Relaxed structures from a DFT study of Cl2 adsorbed on hydroxylated bixbyite Y2O3(111), with 3.1 bridging OH per nm²

They can include metastable forms and reference structures, such as a clean host or a free molecule. Learned potentials proposed many of the starting structures, and made any amorphous part.

A slab (Cl2H12O78Y48), relaxed in r2SCAN+rVV10 with the first 49 atoms held:
140
Lattice="14.9658 0 0 -7.4829 12.9608 0 0 0 28" pbc="T T F"
H -1.825 3.313 5.002
H 5.525 9.718 5.001
H -3.696 12.884 5
H 0.259 6.599 5.153
H -1.896 9.438 5.152
H 1.629 9.884 5.155
O -1.912 3.443 5.949
O 5.454 9.578 5.948
O -3.539 12.895 5.947
O 0.044 6.606 6.089
O -1.782 9.615 6.089
O 1.737 9.692 6.09
O 3.625 6.319 6.573
O -3.821 6.657 6.573
O 0.195 12.936 6.573
O 10.947 0.073 6.771
O 9.253 3.142 6.771
O 2.075 3.438 6.77
O 5.58 3.372 6.772
O 7.615 6.438 6.772
O 9.425 9.44 6.77
Y -1.958 5.545 7.085
Y 3.656 8.487 7.086
Y -1.699 11.879 7.085
Y 3.739 2.058 7.239
Y 7.326 2.067 7.162
Y 11.31 2.204 7.24
Y 9.509 5.306 7.162
Y 5.612 5.577 7.162
Y 7.397 8.688 7.24
Y 1.765 5.472 7.426
Y -0.001 8.637 7.362
Y -3.624 8.691 7.426
Y 1.857 11.748 7.427
Y 0.221 2.395 7.503
Y -5.519 11.567 7.505
Y 5.295 11.95 7.504
O 1.839 0.818 7.775
O 13.335 1.179 7.775
O 7.274 10.954 7.776
O 5.481 0.798 8.087
O 11.531 4.343 8.086
O -0.264 4.528 8.118
O 5.435 7.81 8.087
O 3.69 10.464 8.118
O -3.429 10.92 8.118
O -1.657 7.545 8.301
O 1.773 7.75 8.301
O -0.12 10.617 8.302
O 7.571 2.313 9.306
O 5.702 5.246 9.308
O 9.172 5.396 9.307
O 11.027 1.928 9.476
O 3.64 2.44 9.471
O 7.776 8.58 9.479
O 2.049 5.165 9.643
O -4.042 8.603 9.64
O 1.993 12.144 9.644
O 0.232 2.152 9.733
O -5.74 11.683 9.732
O 5.502 12.078 9.734
Y 2.101 0.944 10.112
Y 13.094 1.346 10.116
Y 7.254 10.666 10.1
Y 5.621 1.332 10.189
Y 10.993 4.188 10.188
Y 5.837 7.423 10.195
Y 0.009 4.323 10.328
Y -3.744 10.789 10.321
Y 3.731 10.803 10.33
Y 7.484 4.313 10.359
Y 9.132 1.212 10.489
Y 3.975 4.427 10.464
Y 1.88 7.301 10.546
Y 9.344 7.293 10.49
Y -2.106 7.684 10.534
Y 0.214 10.938 10.529
O -0.211 6.497 10.916
O 1.969 9.525 10.926
O -1.761 9.904 10.906
O 4.022 0.017 11.003
O 12.937 3.479 11.003
O 5.495 9.464 11.019
O 7.188 0.055 11.183
O 11.315 6.189 11.187
O 3.942 6.69 11.212
O 5.784 3.223 11.385
O 9.272 3.391 11.389
O 7.385 6.33 11.39
O 13.185 0.873 12.338
O 1.647 1.108 12.345
O 7.612 10.986 12.348
O 0.282 4.133 12.536
O -4.059 10.651 12.522
O 9.543 0.827 12.575
O 3.421 4.243 12.558
O 9.477 7.836 12.589
O 3.775 11.1 12.551
O -1.841 7.801 12.847
O 0.181 10.626 12.835
O 1.659 7.477 12.899
Y -0.216 6.25 13.149
Y -1.991 10.009 13.15
Y -1.763 3.155 13.215
Y 2.125 9.711 13.165
Y 5.715 9.954 13.199
Y -3.869 12.893 13.216
Y -0.004 0.017 13.303
Y 3.624 6.282 13.41
Y -3.745 6.572 13.424
Y 0.091 12.903 13.44
Y 9.358 3.047 13.541
Y 5.463 3.29 13.541
Y 7.63 6.567 13.539
Y 11.307 0.137 13.613
Y 1.941 3.048 13.579
Y 9.191 9.72 13.586
O 7.351 2.18 13.912
O -2.066 5.199 13.864
O 9.38 5.264 13.91
O 5.691 5.465 13.909
O 4.092 8.46 13.874
O -1.949 12.139 13.855
O 3.813 1.954 14.089
O 11.354 2.316 14.078
O 7.275 8.676 14.062
O -5.681 11.98 14.547
O 5.804 11.966 14.528
O -0.049 2.043 14.56
O 1.951 11.989 14.627
O 1.941 5.155 14.716
O -3.893 8.728 14.689
Cl 3.995 9.503 15.44
H -0.293 2.015 15.489
H 5.615 11.755 15.456
H -5.605 12.156 15.489
H -3.737 8.742 15.637
H 2.106 11.793 15.561
H 1.867 5.296 15.663
Cl 3.952 11.222 17.123

A slab (Cl2H12O78Y48), relaxed in r2SCAN+rVV10 with the first 49 atoms held:
140
Lattice="14.9658 0 0 -7.4829 12.9608 0 0 0 28" pbc="T T F"
H -1.825 3.313 5.002
H 5.525 9.718 5.001
H -3.696 12.884 5
H 0.259 6.599 5.153
H -1.896 9.438 5.152
H 1.629 9.884 5.155
O -1.912 3.443 5.949
O 5.454 9.578 5.948
O -3.539 12.895 5.947
O 0.044 6.606 6.089
O -1.782 9.615 6.089
O 1.737 9.692 6.09
O 3.625 6.319 6.573
O -3.821 6.657 6.573
O 0.195 12.936 6.573
O 10.947 0.073 6.771
O 9.253 3.142 6.771
O 2.075 3.438 6.77
O 5.58 3.372 6.772
O 7.615 6.438 6.772
O 9.425 9.44 6.77
Y -1.958 5.545 7.085
Y 3.656 8.487 7.086
Y -1.699 11.879 7.085
Y 3.739 2.058 7.239
Y 7.326 2.067 7.162
Y 11.31 2.204 7.24
Y 9.509 5.306 7.162
Y 5.612 5.577 7.162
Y 7.397 8.688 7.24
Y 1.765 5.472 7.426
Y -0.001 8.637 7.362
Y -3.624 8.691 7.426
Y 1.857 11.748 7.427
Y 0.221 2.395 7.503
Y -5.519 11.567 7.505
Y 5.295 11.95 7.504
O 1.839 0.818 7.775
O 13.335 1.179 7.775
O 7.274 10.954 7.776
O 5.481 0.798 8.087
O 11.531 4.343 8.086
O -0.264 4.528 8.118
O 5.435 7.81 8.087
O 3.69 10.464 8.118
O -3.429 10.92 8.118
O -1.657 7.545 8.301
O 1.773 7.75 8.301
O -0.12 10.617 8.302
O 7.582 2.302 9.309
O 5.699 5.244 9.303
O 9.178 5.394 9.307
O 11.029 1.931 9.486
O 3.644 2.441 9.477
O 7.78 8.579 9.478
O 2.042 5.155 9.639
O -4.038 8.602 9.642
O 1.994 12.149 9.649
O 0.224 2.147 9.734
O -5.734 11.68 9.73
O 5.503 12.085 9.743
Y 2.103 0.939 10.113
Y 13.091 1.342 10.122
Y 7.254 10.661 10.119
Y 5.618 1.337 10.191
Y 10.994 4.191 10.191
Y 5.835 7.424 10.191
Y 0.008 4.324 10.313
Y 7.476 4.32 10.339
Y -3.743 10.788 10.324
Y 3.737 10.786 10.318
Y 9.137 1.211 10.502
Y 3.97 4.442 10.481
Y 1.875 7.294 10.534
Y 9.344 7.295 10.489
Y -2.105 7.682 10.536
Y 0.223 10.93 10.537
O -0.225 6.482 10.91
O 1.97 9.518 10.908
O -1.754 9.9 10.912
O 4.033 0.014 11.005
O 12.936 3.47 11.025
O 5.489 9.459 11.009
O 7.204 0.062 11.203
O 11.317 6.185 11.188
O 3.938 6.703 11.181
O 5.789 3.232 11.382
O 9.26 3.398 11.393
O 7.388 6.327 11.385
O 1.642 1.086 12.33
O 7.628 10.977 12.341
O 13.139 0.908 12.398
O 0.275 4.119 12.523
O -4.051 10.651 12.528
O 3.758 11.132 12.521
O 9.561 0.878 12.627
O 3.439 4.286 12.575
O 9.485 7.831 12.587
O 1.63 7.466 12.847
O 0.188 10.639 12.849
O -1.838 7.791 12.856
Y -0.203 6.246 13.149
Y -1.648 3.165 13.212
Y 2.17 9.648 13.154
Y 5.638 9.837 13.243
Y -1.987 10.004 13.154
Y -3.877 12.892 13.219
Y 7.479 12.948 13.312
Y 3.644 6.428 13.425
Y -3.742 6.57 13.423
Y 0.075 12.88 13.43
Y 9.236 3.072 13.529
Y 5.42 3.34 13.529
Y 7.632 6.572 13.538
Y 11.325 0.049 13.585
Y 1.962 3.062 13.578
Y 9.179 9.725 13.58
O 7.308 2.191 13.911
O -2.069 5.168 13.853
O 9.37 5.253 13.918
O 5.701 5.501 13.912
O 4.002 8.563 13.859
O -1.948 12.139 13.866
O 3.814 1.958 14.075
O 7.289 8.658 14.081
O 11.263 2.4 14.219
O 0.066 2.044 14.514
O 5.742 11.815 14.499
O -5.696 11.976 14.55
O 1.874 5.221 14.672
O -3.888 8.718 14.685
O 2.014 11.923 14.677
H -0.182 1.873 15.438
H 5.872 11.945 15.452
H -5.677 12.186 15.489
H 1.776 5.317 15.623
H -3.747 8.736 15.635
H 1.995 11.805 15.63
Cl 12.214 1.726 15.668
Cl 13.789 0.608 17.152

A slab (Cl2H12O78Y48), relaxed in r2SCAN+rVV10 with the first 49 atoms held:
140
Lattice="14.9658 0 0 -7.4829 12.9608 0 0 0 28" pbc="T T F"
H -1.825 3.313 5.002
H 5.525 9.718 5.001
H -3.696 12.884 5
H 0.259 6.599 5.153
H -1.896 9.438 5.152
H 1.629 9.884 5.155
O -1.912 3.443 5.949
O 5.454 9.578 5.948
O -3.539 12.895 5.947
O 0.044 6.606 6.089
O -1.782 9.615 6.089
O 1.737 9.692 6.09
O 3.625 6.319 6.573
O -3.821 6.657 6.573
O 0.195 12.936 6.573
O 10.947 0.073 6.771
O 9.253 3.142 6.771
O 2.075 3.438 6.77
O 5.58 3.372 6.772
O 7.615 6.438 6.772
O 9.425 9.44 6.77
Y -1.958 5.545 7.085
Y 3.656 8.487 7.086
Y -1.699 11.879 7.085
Y 3.739 2.058 7.239
Y 7.326 2.067 7.162
Y 11.31 2.204 7.24
Y 9.509 5.306 7.162
Y 5.612 5.577 7.162
Y 7.397 8.688 7.24
Y 1.765 5.472 7.426
Y -0.001 8.637 7.362
Y -3.624 8.691 7.426
Y 1.857 11.748 7.427
Y 0.221 2.395 7.503
Y -5.519 11.567 7.505
Y 5.295 11.95 7.504
O 1.839 0.818 7.775
O 13.335 1.179 7.775
O 7.274 10.954 7.776
O 5.481 0.798 8.087
O 11.531 4.343 8.086
O -0.264 4.528 8.118
O 5.435 7.81 8.087
O 3.69 10.464 8.118
O -3.429 10.92 8.118
O -1.657 7.545 8.301
O 1.773 7.75 8.301
O -0.12 10.617 8.302
O 7.575 2.289 9.313
O 5.721 5.234 9.3
O 9.17 5.394 9.304
O 11.023 1.918 9.478
O 3.653 2.429 9.47
O 7.779 8.589 9.477
O 2.044 5.141 9.637
O -4.034 8.619 9.645
O 1.979 12.134 9.638
O 0.229 2.156 9.735
O -5.739 11.685 9.732
O 5.49 12.078 9.736
Y 2.096 0.952 10.111
Y 13.097 1.348 10.116
Y 7.25 10.665 10.111
Y 5.622 1.32 10.196
Y 10.992 4.188 10.188
Y 5.836 7.415 10.189
Y -3.742 10.8 10.318
Y 3.732 10.807 10.335
Y 0.001 4.335 10.351
Y 7.488 4.311 10.362
Y 9.136 1.209 10.491
Y 3.985 4.426 10.465
Y 1.876 7.246 10.529
Y 9.342 7.299 10.486
Y -2.11 7.682 10.541
Y 0.214 10.922 10.476
O -0.233 6.503 10.915
O 1.923 9.518 10.929
O 4.018 0.022 10.999
O 12.937 3.471 11
O 5.476 9.465 11.006
O -1.736 9.939 10.971
O 11.293 6.188 11.169
O 3.96 6.673 11.157
O -0.287 12.952 11.226
O 5.801 3.204 11.384
O 9.276 3.386 11.393
O 7.393 6.33 11.386
O 13.175 0.864 12.344
O 1.629 1.107 12.344
O 7.6 10.982 12.355
O 3.457 4.24 12.549
O -4.124 10.673 12.507
O 9.52 0.832 12.578
O 0.274 4.171 12.576
O 9.465 7.852 12.589
O 3.749 11.107 12.573
O 1.709 7.357 12.804
O -1.917 7.799 12.795
Y 2.299 9.476 13.125
Y -1.75 3.166 13.21
Y -0.258 6.31 13.224
Y 5.654 9.87 13.218
Y -2.159 9.984 13.213
O 0.23 10.579 13.208
Y -3.899 12.922 13.204
Y 14.952 0.014 13.293
Y 3.689 6.343 13.427
Y -3.758 6.572 13.406
Y 7.555 0.042 13.507
Y 5.44 3.314 13.537
Y 7.637 6.571 13.541
Y 11.289 0.164 13.604
Y 1.958 3.103 13.6
Y 9.366 3.068 13.551
Y 9.143 9.736 13.588
O -2.111 5.192 13.813
O 4.091 8.498 13.835
O -1.968 12.146 13.811
O 7.344 2.207 13.935
O 9.377 5.267 13.918
O 5.742 5.46 13.899
O 3.811 1.952 14.089
O 11.355 2.332 14.071
O 7.278 8.674 14.109
O -0.051 2.032 14.563
O 5.735 11.905 14.567
O -5.712 11.988 14.564
O -3.862 8.815 14.655
Cl 0.095 9.399 14.71
O 2.173 5.095 14.77
O 1.959 12.389 14.847
H -0.269 2.061 15.498
H 5.842 11.718 15.503
H -5.59 12.186 15.497
H 1.833 5.44 15.6
H -3.627 8.777 15.587
H 1.886 12.068 15.748
Cl -0.16 7.361 16.023

A slab (Cl2H12O78Y48), relaxed in r2SCAN+rVV10 with the first 49 atoms held:
140
Lattice="14.9658 0 0 -7.4829 12.9608 0 0 0 28" pbc="T T F"
H -1.825 3.313 5.002
H 5.525 9.718 5.001
H -3.696 12.884 5
H 0.259 6.599 5.153
H -1.896 9.438 5.152
H 1.629 9.884 5.155
O -1.912 3.443 5.949
O 5.454 9.578 5.948
O -3.539 12.895 5.947
O 0.044 6.606 6.089
O -1.782 9.615 6.089
O 1.737 9.692 6.09
O 3.625 6.319 6.573
O -3.821 6.657 6.573
O 0.195 12.936 6.573
O 10.947 0.073 6.771
O 9.253 3.142 6.771
O 2.075 3.438 6.77
O 5.58 3.372 6.772
O 7.615 6.438 6.772
O 9.425 9.44 6.77
Y -1.958 5.545 7.085
Y 3.656 8.487 7.086
Y -1.699 11.879 7.085
Y 3.739 2.058 7.239
Y 7.326 2.067 7.162
Y 11.31 2.204 7.24
Y 9.509 5.306 7.162
Y 5.612 5.577 7.162
Y 7.397 8.688 7.24
Y 1.765 5.472 7.426
Y -0.001 8.637 7.362
Y -3.624 8.691 7.426
Y 1.857 11.748 7.427
Y 0.221 2.395 7.503
Y -5.519 11.567 7.505
Y 5.295 11.95 7.504
O 1.839 0.818 7.775
O 13.335 1.179 7.775
O 7.274 10.954 7.776
O 5.481 0.798 8.087
O 11.531 4.343 8.086
O -0.264 4.528 8.118
O 5.435 7.81 8.087
O 3.69 10.464 8.118
O -3.429 10.92 8.118
O -1.657 7.545 8.301
O 1.773 7.75 8.301
O -0.12 10.617 8.302
O 7.568 2.32 9.311
O 5.695 5.242 9.32
O 9.166 5.398 9.312
O 11.023 1.928 9.477
O 3.641 2.45 9.485
O 7.779 8.573 9.482
O 2.05 5.157 9.646
O -4.036 8.602 9.641
O 1.991 12.155 9.641
O 0.226 2.146 9.727
O -5.735 11.681 9.732
O 5.509 12.08 9.731
Y 2.098 0.947 10.113
Y 13.094 1.342 10.11
Y 7.254 10.663 10.113
Y 5.612 1.344 10.188
Y 10.993 4.188 10.191
Y 5.831 7.42 10.196
Y 0.003 4.321 10.32
Y -3.737 10.787 10.317
Y 3.737 10.803 10.321
Y 7.478 4.314 10.369
Y 9.128 1.216 10.491
Y 3.968 4.447 10.516
Y 1.865 7.305 10.524
Y 9.355 7.297 10.479
Y -2.088 7.678 10.541
Y 0.223 10.939 10.532
O -0.217 6.48 10.913
O 1.974 9.534 10.904
O -1.75 9.901 10.907
O 4.024 0.016 10.996
O 12.927 3.467 11.004
O 5.494 9.458 11.01
O 7.185 0.065 11.187
O 11.323 6.192 11.185
O 3.928 6.705 11.2
O 5.783 3.227 11.415
O 9.271 3.393 11.399
O 7.38 6.327 11.423
O 13.183 0.862 12.347
O 1.635 1.108 12.345
O 7.627 10.983 12.349
O 0.281 4.089 12.506
O -4.045 10.649 12.519
O 3.787 11.139 12.523
O 9.533 0.826 12.59
O 3.465 4.306 12.639
O 9.491 7.843 12.587
O 1.627 7.501 12.832
O 0.192 10.65 12.845
O -1.819 7.8 12.861
Y -1.97 10.009 13.148
Y -1.755 3.142 13.21
Y -0.186 6.207 13.182
Y 2.18 9.695 13.15
Y 5.631 9.852 13.219
Y -3.878 12.885 13.198
Y 0 0.002 13.291
Y 3.515 6.472 13.432
Y -3.695 6.58 13.424
Y 0.084 12.894 13.423
Y 9.362 3.048 13.549
Y 7.765 6.631 13.535
Y 11.323 0.142 13.575
Y 1.941 3.099 13.601
Y 5.436 3.249 13.57
Y 9.191 9.751 13.579
O 7.348 2.179 13.928
O -2.056 5.181 13.856
O 9.439 5.268 13.924
O 5.803 5.516 13.944
O 4.005 8.574 13.86
O -1.952 12.146 13.856
O 3.803 1.933 14.053
O 11.354 2.309 14.088
O 7.308 8.689 14.103
O -0.048 2.027 14.561
O 1.649 5.291 14.598
O 5.744 11.893 14.559
O -5.695 11.98 14.56
O -3.894 8.73 14.691
O 2.033 11.936 14.677
H -0.249 2.068 15.5
H 5.849 11.697 15.494
H -5.563 12.186 15.489
Cl 4.8 5.19 15.622
H 1.804 5.313 15.553
H -3.738 8.743 15.639
H 1.968 11.795 15.625
Cl 3.329 4.729 17.357

A slab (Cl2H12O78Y48), relaxed in r2SCAN+rVV10 with the first 49 atoms held:
140
Lattice="14.9658 0 0 -7.4829 12.9608 0 0 0 28" pbc="T T F"
H -1.825 3.313 5.002
H 5.525 9.718 5.001
H -3.696 12.884 5
H 0.259 6.599 5.153
H -1.896 9.438 5.152
H 1.629 9.884 5.155
O -1.912 3.443 5.949
O 5.454 9.578 5.948
O -3.539 12.895 5.947
O 0.044 6.606 6.089
O -1.782 9.615 6.089
O 1.737 9.692 6.09
O 3.625 6.319 6.573
O -3.821 6.657 6.573
O 0.195 12.936 6.573
O 10.947 0.073 6.771
O 9.253 3.142 6.771
O 2.075 3.438 6.77
O 5.58 3.372 6.772
O 7.615 6.438 6.772
O 9.425 9.44 6.77
Y -1.958 5.545 7.085
Y 3.656 8.487 7.086
Y -1.699 11.879 7.085
Y 3.739 2.058 7.239
Y 7.326 2.067 7.162
Y 11.31 2.204 7.24
Y 9.509 5.306 7.162
Y 5.612 5.577 7.162
Y 7.397 8.688 7.24
Y 1.765 5.472 7.426
Y -0.001 8.637 7.362
Y -3.624 8.691 7.426
Y 1.857 11.748 7.427
Y 0.221 2.395 7.503
Y -5.519 11.567 7.505
Y 5.295 11.95 7.504
O 1.839 0.818 7.775
O 13.335 1.179 7.775
O 7.274 10.954 7.776
O 5.481 0.798 8.087
O 11.531 4.343 8.086
O -0.264 4.528 8.118
O 5.435 7.81 8.087
O 3.69 10.464 8.118
O -3.429 10.92 8.118
O -1.657 7.545 8.301
O 1.773 7.75 8.301
O -0.12 10.617 8.302
O 7.577 2.318 9.312
O 5.71 5.242 9.311
O 9.177 5.401 9.319
O 11.02 1.931 9.482
O 3.643 2.446 9.477
O 7.786 8.577 9.486
O 2.05 5.153 9.64
O -4.04 8.602 9.646
O 1.986 12.149 9.641
O 0.226 2.145 9.731
O -5.737 11.687 9.728
O 5.502 12.081 9.732
Y 2.101 0.945 10.11
Y 13.093 1.341 10.113
Y 7.256 10.665 10.114
Y 5.615 1.341 10.191
Y 10.996 4.195 10.195
Y 5.843 7.423 10.189
Y 0.007 4.317 10.321
Y -3.741 10.792 10.321
Y 3.73 10.798 10.317
Y 7.482 4.321 10.369
Y 9.127 1.205 10.479
Y 3.974 4.442 10.491
Y 1.881 7.292 10.532
Y 9.352 7.295 10.516
Y -2.088 7.688 10.524
Y 0.212 10.924 10.541
O -0.212 6.478 10.904
O 1.968 9.52 10.907
O -1.761 9.903 10.913
O 4.023 0.027 11.004
O 12.928 3.468 11.01
O 5.486 9.462 10.996
O 7.186 0.053 11.186
O 11.328 6.201 11.2
O 3.948 6.7 11.187
O 5.788 3.23 11.399
O 9.274 3.4 11.423
O 7.388 6.334 11.414
O 13.183 0.858 12.349
O 1.639 1.107 12.347
O 7.627 10.985 12.345
O 0.272 4.106 12.523
O -4.082 10.667 12.506
O 3.763 11.134 12.519
O 9.532 0.814 12.587
O 3.432 4.286 12.59
O 9.481 7.801 12.639
O 1.646 7.464 12.844
O -1.798 7.795 12.831
O 0.183 10.63 12.861
Y -0.175 6.219 13.15
Y 2.171 9.657 13.148
Y -1.765 3.152 13.218
Y 5.617 9.871 13.199
Y -2.013 10.013 13.182
Y -3.883 12.904 13.211
Y -7.48 12.954 13.292
Y 3.643 6.435 13.423
Y -3.633 6.675 13.431
Y 0.064 12.865 13.425
Y 9.344 2.914 13.534
Y 5.443 3.323 13.549
Y 11.334 0.119 13.579
Y 1.946 3.078 13.575
Y 7.579 6.623 13.569
Y 9.197 9.723 13.602
O 7.327 2.147 13.924
O -2.058 5.199 13.86
O 9.361 5.172 13.945
O 5.697 5.502 13.927
O 4.013 8.572 13.856
O -1.966 12.145 13.856
O 3.807 1.968 14.088
O 11.356 2.281 14.102
O 7.257 8.694 14.052
O -0.054 2.034 14.559
O -3.722 8.882 14.597
O 5.741 11.897 14.56
O -5.702 11.982 14.562
O 1.838 5.228 14.676
O 2.026 11.962 14.69
H -0.277 2.041 15.494
H 5.853 11.68 15.489
H -5.565 12.134 15.501
H 1.748 5.354 15.624
Cl 9.573 6.208 15.618
H -3.783 8.738 15.552
H 1.959 11.82 15.638
Cl 9.898 7.723 17.348
